Relaxed structures from a DFT study of one Ar atom in amorphous TiO2

They can include metastable forms, forms that only their symmetry keeps from distorting, and reference structures, such as a clean host or a free molecule. Many lattices were held, and may come from another functional. Learned potentials proposed many of the starting structures, and made any amorphous part.

A cell of the film with one added Ar (1 Ar, 72 O and 36 Ti atoms), relaxed in r2SCAN+rVV10:
109
Lattice="10.7919 -0.0655 -0.2693 -0.0672 10.9667 -0.2822 -0.2748 -0.2858 10.7165" pbc="T T T"
O 10.618 1.533 -0.234
O 9.463 9.742 -0.243
O 6.897 10.297 -0.16
Ti 3.49 6.883 -0.127
O 8.482 5.316 0.016
Ti 7.275 3.334 0.111
Ti 6.709 6.554 0.139
Ti 3.169 10.208 0.069
O 2.702 2.566 0.226
O 1.477 6.454 0.221
O 1.545 10.85 0.186
Ti 4.185 3.614 0.417
O 6.042 4.828 0.38
Ti 1.047 2.875 0.815
O 5.31 7.612 0.767
Ti 10.643 -0.072 0.854
O 4.368 0.593 0.9
O 6.816 1.637 0.867
O 10.367 6.064 1.472
O 9.122 0.717 1.725
O 3.223 9.358 1.72
O 8.155 3.499 1.762
O 3.376 6.705 1.762
O 7.642 6.948 1.754
Ti 7.336 -0.068 2.01
O 1.79 4.344 1.996
Ti 8.777 5.333 1.974
Ti 1.616 6.29 2.118
O 4.605 3.576 2.207
Ti 4.841 8.39 2.442
O 5.872 9.843 2.362
O 0.429 2.31 2.51
O 0.392 10.16 2.455
O 8.329 9.579 2.813
Ti 9.114 2.202 2.938
O 9.901 4.044 3.139
O 1.368 7.819 3.134
O 7.323 1.309 3.273
Ti 2.207 9.56 3.326
Ti 7.837 7.749 3.616
Ti 1.097 3.85 3.676
O 5.795 7.376 3.748
Ti 10.007 9.954 3.652
O 8.353 5.862 3.838
O 9.759 8.025 3.946
Ti 4.48 3.782 3.956
O 0.997 5.649 4.02
O 3.697 8.606 4.042
O 10.035 0.904 4.117
O 2.857 0.268 4.155
O 3.809 5.533 4.163
O 2.668 3.106 4.47
O 4.916 2.011 4.664
O 8.558 2.731 4.806
O 6.076 4.284 4.825
O 0.957 9.52 4.816
Ti 0.617 7.43 4.943
Ti 6.75 1.731 5.04
Ti 9.399 4.644 4.95
Ti 4.265 6.989 5.023
O 7.569 8.399 5.296
Ti 3.054 1.459 5.407
O 0.222 3.553 5.526
Ti 10.387 1.855 5.73
O 10.219 6.171 5.722
O 2.42 7.17 5.653
O 9.613 10.279 5.687
O 6.993 0.142 5.808
O 1.293 1.091 6.245
Ti 7.969 9.801 6.4
O 8.403 4.681 6.475
Ti 6.511 4.613 6.576
O 4.822 5.869 6.63
O 6.554 2.621 6.72
O 4.11 0.811 6.814
Ti 0.723 10.275 6.829
O 0.58 8.243 6.863
O 4.318 8.248 6.906
O 7.099 6.447 7.125
Ti 9.024 6.629 7.156
O 9.644 2.152 7.327
O 2.496 9.813 7.323
O 3.561 3.27 7.421
Ti 2.331 7.862 7.375
Ti 4.502 10.185 7.492
O 8.761 8.392 7.653
O 6.311 9.197 7.769
Ti 5.157 2.317 7.906
Ti 5.745 7.366 7.925
Ti 3.835 4.945 8.137
O 2.461 6.174 8.133
O 5.708 4.184 8.269
O 8.279 -0.18 8.472
O 0.098 0.051 8.5
O 5.778 0.637 8.487
O 9.732 5.912 8.585
Ti 9.371 1.231 8.842
O 4.845 6.424 9.233
O 4.125 10.1 9.227
Ti 7.809 9.206 9.3
O 8.03 2.416 9.53
O 7.114 7.466 9.532
Ar 0.282 8.27 9.534
O 5.028 2.394 9.949
O 2.85 8.169 9.867
O 3.312 4.676 10.055
Ti 10.188 5.386 10.273
Ti 5.416 0.457 10.39
O -0.073 3.796 10.423

A cell of the film (72 O and 36 Ti atoms), relaxed in r2SCAN+rVV10:
108
Lattice="10.7919 -0.0655 -0.2693 -0.0672 10.9667 -0.2822 -0.2748 -0.2858 10.7165" pbc="T T T"
O 9.612 9.537 -0.264
O 10.608 1.48 -0.191
O 7.001 10.356 -0.092
O 8.338 5.285 -0.01
O 1.119 6.574 0.016
Ti 3.149 10.071 -0.009
Ti 7.212 3.376 0.142
O 1.505 10.672 0.073
O 2.64 2.587 0.242
Ti 6.538 6.63 0.219
Ti 4.144 3.648 0.411
O 5.918 4.858 0.43
Ti 10.616 10.787 0.53
O 4.21 0.59 0.74
Ti 0.985 2.913 0.784
O 6.718 1.657 0.957
O 5.464 7.808 1.038
O 3.189 6.577 1.288
O 10.294 6.005 1.412
O 3.244 9.353 1.694
O 9.174 0.674 1.754
O 8.174 3.487 1.752
O 7.673 6.905 1.819
O 1.722 4.396 1.924
Ti 7.381 0.051 2.015
Ti 8.735 5.307 2.024
Ti 1.499 6.322 1.98
O 4.538 3.585 2.226
O 0.469 2.349 2.525
Ti 4.939 8.696 2.542
O 0.416 10.175 2.484
O 5.798 10.226 2.47
O 8.275 9.59 2.945
Ti 9.189 2.201 2.992
O 1.457 7.816 3.046
O 9.919 4.045 3.168
O 7.423 1.411 3.323
Ti 2.178 9.629 3.325
Ti 1.131 3.854 3.643
Ti 7.85 7.732 3.639
Ti 9.999 9.944 3.697
O 1.024 5.686 3.94
O 8.387 5.842 3.875
O 5.95 7.673 3.862
O 9.859 8.027 3.856
Ti 4.506 3.847 3.966
O 10.114 0.932 4.143
O 3.932 5.667 4.103
O 3.7 8.679 4.07
O 2.875 0.315 4.161
O 2.717 3.171 4.46
O 4.977 2.059 4.678
O 1.017 9.474 4.844
O 8.644 2.741 4.881
O 6.112 4.336 4.869
Ti 0.681 7.394 4.861
Ti 9.462 4.663 4.987
Ti 6.795 1.715 5.083
Ti 4.182 7.104 5.09
Ti 3.112 1.499 5.436
O 0.297 3.587 5.531
O 7.919 8.199 5.491
O 10.29 6.23 5.706
O 2.403 7.199 5.715
O 9.678 10.289 5.704
O 7.05 0.095 5.809
Ti 10.441 1.897 5.763
O 1.356 1.127 6.27
Ti 8.018 9.755 6.449
O 8.425 4.759 6.467
Ti 6.544 4.644 6.606
O 4.833 5.879 6.658
O 4.19 0.797 6.799
O 6.604 2.629 6.76
O 4.329 8.243 6.943
Ti 0.745 10.31 6.891
Ti 9.012 6.773 7.08
O 0.587 8.331 7.113
O 3.614 3.243 7.307
O 7.106 6.44 7.291
O 9.685 2.189 7.363
O 2.562 9.882 7.37
Ti 2.289 7.953 7.547
Ti 4.548 10.146 7.529
O 6.383 9.188 7.716
O 8.837 8.47 7.801
Ti 5.185 2.301 7.913
Ti 5.72 7.378 8.02
Ti 3.872 4.903 8.068
O 2.434 6.12 8.129
O 5.689 4.179 8.307
O 8.304 -0.146 8.521
O 0.124 0.108 8.533
O 9.708 6.052 8.529
O 5.75 0.618 8.554
Ti 9.361 1.274 8.879
O 4.765 6.486 9.325
O 4.322 9.826 9.293
Ti 7.878 9.185 9.352
O 7.961 2.404 9.583
O 7.039 7.528 9.633
O 2.478 8.18 9.568
O 3.202 4.571 9.905
O 4.998 2.39 9.979
Ti 9.895 5.327 10.179
Ti 2.609 6.435 10.198
Ti 5.4 0.424 10.431
O -0.194 3.774 10.354

A cell of the film (72 O and 36 Ti atoms), relaxed in r2SCAN+rVV10:
108
Lattice="10.4854 0.1051 0.0141 0.1136 10.9797 0.2415 0.0164 0.2388 10.7109" pbc="T T T"
O 7.133 3.555 0.102
Ti 5.471 0.373 0.212
O 10.31 3.532 0.179
O 5.879 7.732 0.254
O 4.697 3.185 0.643
O 0.326 7.073 0.6
Ti 2.47 10.561 0.829
O 3.696 0.897 0.94
O 2.318 4.021 0.856
Ti 7.349 8.938 0.944
Ti 3.919 4.973 1.149
O 3.523 6.742 1.214
O 6.564 1.277 1.312
Ti 9.908 10.895 1.372
Ti 4.58 8.162 1.649
O 9.52 1.55 1.703
O 5.693 9.836 1.758
Ti 6.604 3.267 1.857
O 8.212 10.325 1.946
O 10.521 5.235 1.997
Ti 9.902 3.346 2.097
O 8.145 7.609 2.091
O 2.966 9.184 2.104
O 5.535 4.831 2.28
Ti 10.101 7.083 2.411
O 1.272 11.023 2.439
O 10.385 9.053 2.51
O 8.205 3.765 2.565
Ti 6.867 0.266 3.047
O 5.52 7.393 2.997
O 0.724 2.697 3.248
O 3.154 4.971 3.292
O 6.225 2.216 3.394
O 1.324 7.165 3.486
Ti 1.438 9.209 3.453
Ti 1.896 1.377 3.681
O 3.506 2.13 3.715
Ti 4.951 5.67 3.882
O 9.11 6.4 3.879
Ti 7.412 7.517 3.902
O 7.029 9.333 4.098
O 8.214 0.627 4.164
O 5.362 0.19 4.429
Ti 2.113 5.826 4.495
O 2.43 10.532 4.543
Ti 5.008 2.143 4.777
O 6.534 6.071 4.817
O 3.746 6.755 4.851
O 0.467 4.948 4.957
O 5.114 4.12 5.133
O 0.579 9.105 5.185
O 1.481 1.508 5.521
O 8.368 7.793 5.57
Ti 9.421 6.105 5.741
O 9.429 2.618 5.793
Ti 6.163 9.849 5.771
O 6.747 1.915 5.923
O 5.24 8.407 5.928
Ti 8.489 1.099 5.962
Ti 0.506 3.386 6.162
Ti 1.594 10.61 6.245
O 2.353 3.686 6.349
Ti 9.574 9.045 6.395
Ti 6.144 4.941 6.488
O 4.343 1.869 6.588
O 2.266 6.356 6.629
O 7.869 10.015 6.592
O 10.227 10.976 6.565
O 8.022 5.239 6.677
Ti 3.792 7.5 6.707
O 10.279 7.313 6.824
O 2.831 9.129 6.836
O 10.337 4.918 7.297
O 5.131 6.141 7.323
Ti 2.699 2.29 7.445
O 2.427 0.301 7.62
Ti 6.037 1.591 7.638
O 5.419 10.62 7.654
O 6.069 3.577 7.814
O 7.731 0.836 7.904
O 0.779 2.409 7.952
Ti 1.074 6.258 8.036
O 9.608 9.273 8.292
Ti 3.831 9.947 8.35
Ti 8.688 4.966 8.515
O 4.255 8.074 8.541
O 6.956 8.315 8.511
Ti 7.857 9.906 8.74
O 8.86 3.253 8.814
O 1.34 7.924 8.827
O 3.345 3.022 9.004
O 7.002 5.616 9.086
Ti 5.796 7.103 9.217
O 1.83 5.4 9.428
O 5.58 1.823 9.489
O 9.843 6.073 9.461
Ti 10.288 2.295 9.579
Ti 5.768 3.962 9.717
Ti 0.121 8.614 9.925
O 9.497 0.775 10.043
O 4.771 5.552 10.151
O 3.75 10.239 10.199
O 6.765 10.444 10.211
O 1.528 1.561 10.532
O 8.756 9.078 10.477
Ti 2.984 2.71 10.752
Ti 0.62 5.406 10.814
O 0.922 9.977 10.822

A cell of the film with one added Ar (1 Ar, 72 O and 36 Ti atoms), relaxed in r2SCAN+rVV10:
109
Lattice="10.4854 0.1051 0.0141 0.1136 10.9797 0.2415 0.0164 0.2388 10.7109" pbc="T T T"
Ti 5.394 0.329 0.192
O 10.32 3.57 0.158
O 5.851 7.775 0.253
O 0.286 7.066 0.61
O 4.67 3.182 0.655
Ar 7.936 5.818 0.667
O 2.317 4.026 0.866
Ti 2.465 10.563 0.863
O 3.659 0.912 0.98
Ti 7.339 9.003 0.975
Ti 3.933 4.961 1.203
O 3.518 6.726 1.224
O 6.484 1.25 1.312
Ti 9.912 10.891 1.334
O 9.608 1.564 1.618
Ti 4.593 8.137 1.652
Ti 6.564 3.186 1.814
O 5.689 9.836 1.795
O 8.212 10.411 1.936
O 0.103 5.124 2.006
Ti 9.93 3.354 2.089
O 2.969 9.172 2.112
O 8.179 7.846 2.243
O 5.544 4.777 2.322
O 1.298 11.033 2.443
O 8.203 3.659 2.491
Ti 10.137 7.09 2.458
O 10.426 9.07 2.502
O 5.553 7.355 2.987
Ti 6.832 0.277 3.056
O 0.704 2.68 3.288
O 3.175 4.966 3.303
O 6.223 2.214 3.399
O 1.315 7.167 3.511
Ti 1.459 9.224 3.463
Ti 1.911 1.381 3.686
O 3.504 2.165 3.73
O 9.067 6.333 3.833
Ti 4.995 5.643 3.93
Ti 7.392 7.576 3.935
O 6.999 9.376 4.137
O 8.217 0.63 4.155
O 5.32 0.2 4.42
Ti 2.136 5.817 4.509
O 2.444 10.544 4.557
Ti 5.001 2.161 4.801
O 3.765 6.761 4.849
O 0.483 4.936 4.919
O 6.502 6.129 4.909
O 5.169 4.122 5.191
O 0.594 9.118 5.195
O 1.483 1.51 5.53
O 8.425 7.808 5.532
Ti 9.456 6.098 5.691
O 9.422 2.603 5.803
Ti 6.133 9.893 5.802
Ti 8.487 1.076 5.949
O 6.724 1.822 5.916
O 5.234 8.433 5.944
Ti 0.516 3.363 6.113
O 2.366 3.697 6.336
Ti 1.596 10.62 6.261
Ti 9.589 9.041 6.408
O 4.317 1.849 6.579
Ti 6.177 4.994 6.576
O 8.078 5.189 6.591
O 2.248 6.372 6.599
O 7.865 9.995 6.609
O 10.229 10.971 6.587
Ti 3.775 7.514 6.692
O 10.282 7.305 6.823
O 2.819 9.145 6.859
O 10.374 4.903 7.251
O 5.046 6.157 7.347
Ti 2.703 2.323 7.459
O 2.424 0.315 7.649
Ti 6.027 1.552 7.643
O 5.4 10.608 7.665
O 6.028 3.501 7.768
O 7.72 0.822 7.926
O 0.791 2.418 7.944
Ti 1.077 6.259 8.046
O 9.606 9.255 8.309
Ti 8.732 4.964 8.44
Ti 3.812 9.964 8.377
O 6.961 8.293 8.546
O 4.244 8.088 8.559
O 8.884 3.271 8.794
O 6.942 5.529 8.845
O 1.349 7.935 8.832
Ti 7.865 9.899 8.76
O 3.358 3.097 9.006
Ti 5.752 7.097 9.189
O 1.877 5.44 9.442
O 9.906 6.08 9.377
O 5.473 1.766 9.476
Ti 10.303 2.293 9.573
Ti 5.705 3.919 9.655
Ti 0.124 8.61 9.93
O 9.512 0.761 9.99
O 4.852 5.566 10.209
O 3.792 10.268 10.235
O 6.753 10.451 10.218
O 1.532 1.571 10.506
O 8.76 9.105 10.508
Ti 2.976 2.724 10.75
O 7.071 3.631 10.711
Ti 0.659 5.412 10.819
O 0.937 9.976 10.819

A cell of the film with one added Ar (1 Ar, 72 O and 36 Ti atoms), relaxed in r2SCAN+rVV10:
109
Lattice="10.4854 0.1051 0.0141 0.1136 10.9797 0.2415 0.0164 0.2388 10.7109" pbc="T T T"
Ti 5.356 0.279 0.149
Ti 2.891 2.475 0.094
Ti 0.719 5.221 0.115
O 5.882 7.757 0.326
O 4.63 3.167 0.672
O 0.522 7.054 0.671
Ti 2.433 10.561 0.843
O 9.691 1.526 0.935
O 2.287 4.054 0.912
O 3.619 0.909 1.011
Ti 7.347 8.938 0.999
Ti 9.865 10.672 1.112
Ti 3.939 5 1.162
O 6.444 1.218 1.286
O 3.523 6.742 1.339
Ti 6.436 3.143 1.687
Ti 4.595 8.171 1.725
Ti 9.92 3.271 1.783
O 5.71 9.823 1.815
O 10.38 5.187 1.948
O 8.226 10.389 1.96
O 8.184 3.476 2.054
O 8.128 7.6 2.137
O 2.963 9.189 2.107
O 5.52 4.814 2.304
O 1.176 10.957 2.334
Ti 10.082 7.046 2.431
O 10.364 8.997 2.43
Ti 6.836 0.297 3.048
O 0.588 2.532 3.031
O 5.559 7.407 3.051
O 6.181 2.238 3.366
O 3.139 4.95 3.404
Ti 1.39 9.192 3.413
O 1.294 7.149 3.506
Ti 1.846 1.359 3.631
O 3.449 2.157 3.745
Ti 4.935 5.671 3.911
O 9.159 6.509 3.966
Ti 7.418 7.574 3.983
O 8.228 0.702 4.138
O 7.094 9.38 4.149
O 5.343 0.19 4.411
Ar 8.09 3.977 4.521
O 2.398 10.543 4.463
Ti 2.105 5.848 4.561
Ti 4.966 2.165 4.766
O 3.749 6.822 4.844
O 6.497 6.159 4.908
O 0.48 4.9 5.034
O 0.524 9.174 5.122
O 5.14 4.146 5.158
O 1.379 1.499 5.429
O 8.347 7.793 5.701
Ti 9.445 6.117 5.829
Ti 6.169 9.91 5.834
O 6.712 1.826 5.904
Ti 8.468 1.028 5.978
O 5.309 8.429 5.953
O 9.486 2.479 6.089
Ti 1.577 10.635 6.203
Ti 0.51 3.37 6.306
O 2.352 3.625 6.442
Ti 9.591 9.025 6.439
Ti 6.183 5.024 6.52
O 4.313 1.91 6.596
O 7.904 10.052 6.649
O 2.365 6.301 6.652
O 10.447 7.326 6.716
Ti 3.825 7.545 6.711
O 10.243 10.917 6.676
O 2.843 9.145 6.785
O 8.028 5.41 6.909
O 10.34 4.937 7.394
O 5.181 6.178 7.393
O 2.422 0.322 7.59
Ti 5.972 1.63 7.614
Ti 2.707 2.3 7.596
O 5.368 10.647 7.608
O 6.056 3.593 7.8
O 7.673 0.889 7.933
O 0.811 2.415 8.05
Ti 1.146 6.252 8.042
O 9.618 9.104 8.342
Ti 3.826 9.973 8.35
O 4.306 8.138 8.529
Ti 8.723 5.022 8.689
O 7.046 8.446 8.685
O 8.839 3.232 8.825
O 1.468 7.933 8.794
Ti 8.087 10.128 8.884
O 3.413 3.146 9.084
O 7.061 5.697 9.224
Ti 5.912 7.226 9.236
O 1.921 5.422 9.42
O 5.433 1.714 9.452
O 9.934 6.299 9.456
Ti 10.137 2.174 9.596
Ti 5.556 3.975 9.632
O 9.417 0.479 9.652
Ti 0.185 8.449 9.905
O 4.733 5.591 10.197
O 3.834 10.303 10.216
O 6.813 10.448 10.268
O 1.56 1.52 10.421
O 6.96 3.654 10.614
O 10.381 3.908 10.656
O 8.919 9.192 10.685
O 0.966 9.903 10.735

A cell of the film with one added Ar (1 Ar, 72 O and 36 Ti atoms), relaxed in r2SCAN+rVV10:
109
Lattice="10.4854 0.1051 0.0141 0.1136 10.9797 0.2415 0.0164 0.2388 10.7109" pbc="T T T"
Ti 0.721 5.234 0.236
Ti 5.49 0.199 0.281
O 3.596 7.055 0.269
O 6.079 7.561 0.299
Ti 2.814 2.39 0.556
Ti 2.431 10.462 0.626
O 4.538 3.198 0.746
O 3.752 0.714 0.787
O 0.607 7.035 0.825
O 9.535 1.635 0.92
Ti 3.92 5.258 0.923
O 2.289 4.292 0.994
Ti 7.298 8.79 1.012
Ti 9.789 10.67 1.157
O 6.526 1.19 1.339
Ti 4.352 7.976 1.58
O 5.63 9.665 1.708
Ti 6.333 3.188 1.78
Ti 9.585 3.353 1.874
O 10.313 5.151 1.998
O 2.851 9.142 2.024
O 8.196 10.335 1.979
O 8.21 7.546 2.2
O 5.411 4.792 2.277
O 2.596 2.067 2.419
O 0.898 10.944 2.381
O 7.954 3.619 2.502
O 3.685 6.407 2.458
Ti 10.087 7.042 2.527
O 10.309 8.947 2.467
Ti 6.868 0.246 3.13
O 5.756 7.437 3.071
O 10.49 2.608 3.204
O 5.779 2.143 3.296
Ti 1.386 1.319 3.402
Ti 1.368 9.243 3.392
O 1.233 7.229 3.689
Ar 2.632 4.195 3.828
Ti 5.012 5.85 3.808
O 9.124 6.354 4.044
Ti 7.428 7.52 4.006
O 8.192 0.827 4.144
O 7.228 9.383 4.176
O 2.38 10.632 4.353
O 5.481 0.164 4.604
O 6.644 5.979 4.831
O 3.648 6.58 4.936
Ti 5.279 2.237 5.038
O 5.119 4.115 5.136
O 0.556 9.303 5.138
O 0.499 4.926 5.211
Ti 1.717 6.293 5.217
O 1.437 1.593 5.356
O 5.471 8.252 5.761
O 6.813 2.136 5.94
O 9.471 2.635 5.945
Ti 9.351 6.057 5.875
O 8.415 7.718 5.872
Ti 6.275 9.799 5.88
Ti 8.596 1.106 6.001
Ti 1.653 10.774 6.122
O 0.282 7.151 6.406
Ti 9.685 9.041 6.445
Ti 0.538 3.332 6.531
Ti 6.269 4.857 6.494
O 8.028 10.047 6.57
O 4.345 1.87 6.679
O 2.36 3.619 6.692
Ti 4.061 7.476 6.701
O 3.017 9.106 6.651
O 10.28 11.041 6.651
O 8.099 5.078 6.861
O 2.553 6.326 6.967
O 5.455 6.163 7.359
O 2.436 0.292 7.538
O 10.391 4.973 7.585
O 5.446 10.584 7.595
Ti 5.994 1.549 7.719
O 7.703 0.843 7.834
Ti 2.744 2.26 7.798
O 5.972 3.563 7.905
O 0.782 2.322 8.123
Ti 1.188 6.337 8.242
Ti 3.831 9.87 8.219
O 9.712 9.065 8.297
O 4.471 8.105 8.45
O 7.099 8.47 8.562
O 8.758 3.079 8.796
Ti 8.916 4.89 8.886
O 1.539 8.043 8.882
Ti 8.082 10.005 8.872
Ti 6.075 7.107 9.209
O 3.379 2.982 9.315
O 7.449 5.861 9.26
O 5.51 1.612 9.459
O 1.949 5.385 9.49
O 10.073 6.506 9.509
O 9.378 0.451 9.705
Ti 10.037 2.139 9.706
Ti 5.43 3.718 9.717
O 4.936 5.482 9.984
Ti 0.152 8.352 9.975
O 3.612 10.111 10.069
O 6.853 10.359 10.265
O 1.506 1.491 10.564
O 10.086 4.114 10.564
O 6.913 3.668 10.722
O 8.879 9.087 10.653
O 0.848 9.877 10.81

A cell of the film (72 O and 36 Ti atoms), relaxed in r2SCAN+rVV10:
108
Lattice="10.4854 0.1051 0.0141 0.1136 10.9797 0.2415 0.0164 0.2388 10.7109" pbc="T T T"
Ti 0.726 5.232 0.116
Ti 5.549 0.313 0.277
O 5.913 7.754 0.308
Ti 2.815 2.35 0.574
O 0.571 7.032 0.716
Ti 2.451 10.437 0.685
O 3.79 0.691 0.817
O 4.586 3.147 0.774
O 9.584 1.657 0.883
O 2.234 4.177 0.896
Ti 3.916 5.055 1.001
Ti 7.421 8.883 0.989
Ti 9.865 10.73 1.105
O 6.613 1.27 1.351
O 3.543 6.763 1.372
Ti 4.633 8.185 1.73
Ti 6.377 3.249 1.8
Ti 9.64 3.367 1.842
O 5.76 9.832 1.833
O 10.348 5.158 1.937
O 8.271 10.353 1.952
O 2.946 9.206 2.092
O 5.445 4.916 2.236
O 8.143 7.562 2.179
O 0.975 10.939 2.354
O 2.677 2.162 2.513
O 8.005 3.653 2.485
Ti 10.121 7.012 2.482
O 10.348 8.925 2.465
Ti 6.814 0.243 3.091
O 5.583 7.431 3.064
O 0.03 2.495 3.164
O 5.769 2.235 3.297
Ti 1.448 1.36 3.412
Ti 1.382 9.197 3.4
O 1.3 7.133 3.531
O 3.137 4.862 3.559
Ti 4.925 5.654 3.901
O 9.155 6.372 3.987
Ti 7.438 7.5 3.999
O 8.135 0.808 4.128
O 7.136 9.378 4.142
O 2.352 10.642 4.386
O 5.415 0.206 4.565
Ti 2.139 5.869 4.621
O 6.593 5.97 4.807
O 3.794 6.862 4.786
Ti 5.217 2.215 5.026
O 0.547 4.869 5.096
O 0.581 9.191 5.144
O 5.085 4.141 5.213
O 1.448 1.63 5.363
O 8.374 7.758 5.699
Ti 9.47 6.064 5.849
O 6.76 2.113 5.92
O 9.442 2.652 5.947
O 5.468 8.31 5.907
Ti 6.258 9.837 5.858
Ti 8.576 1.128 5.962
Ti 1.643 10.75 6.126
Ti 0.605 3.351 6.309
Ti 9.639 9.025 6.406
Ti 6.26 4.938 6.534
O 10.259 11.037 6.543
O 2.454 6.322 6.638
O 7.978 10.06 6.61
O 4.33 1.899 6.703
O 2.392 3.65 6.692
O 10.48 7.314 6.696
Ti 3.928 7.537 6.664
O 2.982 9.17 6.656
O 8.101 5.229 6.859
O 5.363 6.188 7.376
O 10.411 4.929 7.469
O 2.426 0.311 7.555
O 5.436 10.631 7.632
Ti 5.973 1.595 7.704
O 7.711 0.909 7.82
Ti 2.684 2.29 7.837
O 5.99 3.606 7.904
Ti 1.218 6.285 8.049
O 0.762 2.349 8.102
O 9.695 9.185 8.296
Ti 3.827 9.916 8.257
O 4.378 8.103 8.458
O 7.078 8.497 8.612
O 8.726 3.153 8.759
Ti 8.873 4.98 8.781
O 1.547 8.006 8.773
Ti 8.108 10.117 8.848
O 7.345 5.863 9.248
Ti 6.029 7.205 9.189
O 3.389 2.988 9.336
O 1.972 5.451 9.414
O 10.063 6.482 9.394
O 5.557 1.711 9.483
Ti 10.023 2.217 9.611
O 9.372 0.481 9.675
Ti 5.451 3.789 9.715
Ti 0.19 8.354 9.864
O 4.786 5.534 10.095
O 3.634 10.076 10.105
O 6.863 10.436 10.262
O 10.097 4.111 10.516
O 1.542 1.473 10.578
O 8.901 9.097 10.622
O 6.914 3.753 10.726
O 0.88 9.868 10.768

A cell of the film with one added Ar (1 Ar, 72 O and 36 Ti atoms), relaxed in r2SCAN+rVV10:
109
Lattice="10.5859 0.2102 0.2485 0.2099 10.8415 0.0935 0.2492 0.0987 10.7873" pbc="T T T"
O 7.522 3.658 0.274
Ti 4.117 8.352 0.517
O 10.239 9.668 0.526
O 6.799 1.189 0.608
O 1.636 4.856 0.683
Ti 3.333 0.375 0.847
Ti 5.765 2.691 0.79
O 4.369 4.408 0.762
O 0.291 6.915 0.797
Ti 6.689 10.251 0.867
O 9.518 4.666 0.969
O 3.296 6.803 1.124
O 1.399 0.158 1.293
O 7.297 6.274 1.32
O 4.263 1.782 1.427
O 9.665 1.869 1.435
O 5.914 8.231 1.383
Ti 1.658 6.207 1.983
Ti 7.974 4.616 2.09
Ti 10.297 8.673 2.083
O 6.19 3.791 2.279
O 3.729 9.811 2.282
Ti 0.231 1.115 2.449
O 1.545 2.408 2.57
Ti 4.556 4.85 2.605
O 1.523 8.169 2.591
O 8.675 8.157 2.701
O 6.888 10.299 2.663
Ti 6.998 7.435 2.913
O 2.671 4.95 3.076
O 10.319 10.261 3.103
O 8.605 3.473 3.306
O 5.118 6.386 3.398
O 10.765 6.349 3.523
Ti 2.488 9.429 3.551
O 7.667 5.848 3.752
Ti 2.446 3.181 3.89
O 4.396 3.51 3.942
O 1.423 0.091 4.196
O 6.728 1.426 4.351
O 9.752 1.476 4.351
O 6.295 8.391 4.396
Ti 6.781 10.241 4.426
O 3.518 8.571 4.749
O 3.243 1.725 4.942
Ti 8.245 2.538 4.859
Ti 10.152 10.492 4.984
Ti 5.174 2.2 5.109
Ti 10.505 7.017 5.133
Ti 4.702 7.173 5.143
O 8.465 9.98 5.073
O 1.157 3.023 5.157
O 0.509 8.575 5.166
O 6.655 3.684 5.265
O 5.245 10.807 5.455
Ti 7.562 5.221 5.583
O 9.15 4.105 5.81
O 3.606 5.908 5.782
O 0.955 5.73 5.871
Ti 1.656 1.243 5.985
O 8.907 6.755 6.046
O 6.134 6.321 6.138
O 8.278 1.692 6.622
O 2.609 10.246 6.682
O 10.788 11.076 6.748
Ti 10.778 4.332 6.818
Ti 4.403 9.887 6.821
O 5.1 2.461 6.914
O 4.879 8.13 7.046
Ti 1.117 9.036 7.084
O 0.319 2.302 7.294
O 2.124 7.644 7.274
Ti 2.61 5.839 7.35
Ar 7.153 9.967 7.438
O 2.686 1.749 7.473
O 1.878 4.159 7.511
O 7.421 5.112 7.667
Ti 9.37 1.39 7.943
O 9.93 8.408 7.857
Ti 5.824 6.586 8.033
Ti 8.962 6.782 8.001
O 10.016 5.305 8.269
O 4.79 10.949 8.26
Ti 4.372 1.87 8.441
O 4.206 5.687 8.468
O 7.35 7.566 8.536
Ti 1.611 2.501 8.885
O 0.941 9.549 8.873
O 9.075 10.783 9.043
O 8.719 2.832 9.059
Ti 7.195 4.006 9.192
O 1.841 6.035 9.29
O 5.801 2.83 9.543
O 3.25 3.397 9.491
O 0.292 1.274 9.573
Ti 9.654 9.209 9.626
O 0.539 3.716 9.79
O 6.522 5.63 9.827
O 5.285 7.761 9.885
O 2.776 1.065 9.95
O 9.37 7.099 9.954
Ti 3.339 5.028 10.27
Ti 1.51 10.551 10.344
Ti 10.887 5.879 10.487
Ti 7.062 7.361 10.593
O 7.96 9.136 10.642
O 2.929 9.377 10.634
Ti 9.655 3.033 10.781
O 5.247 10.413 10.943
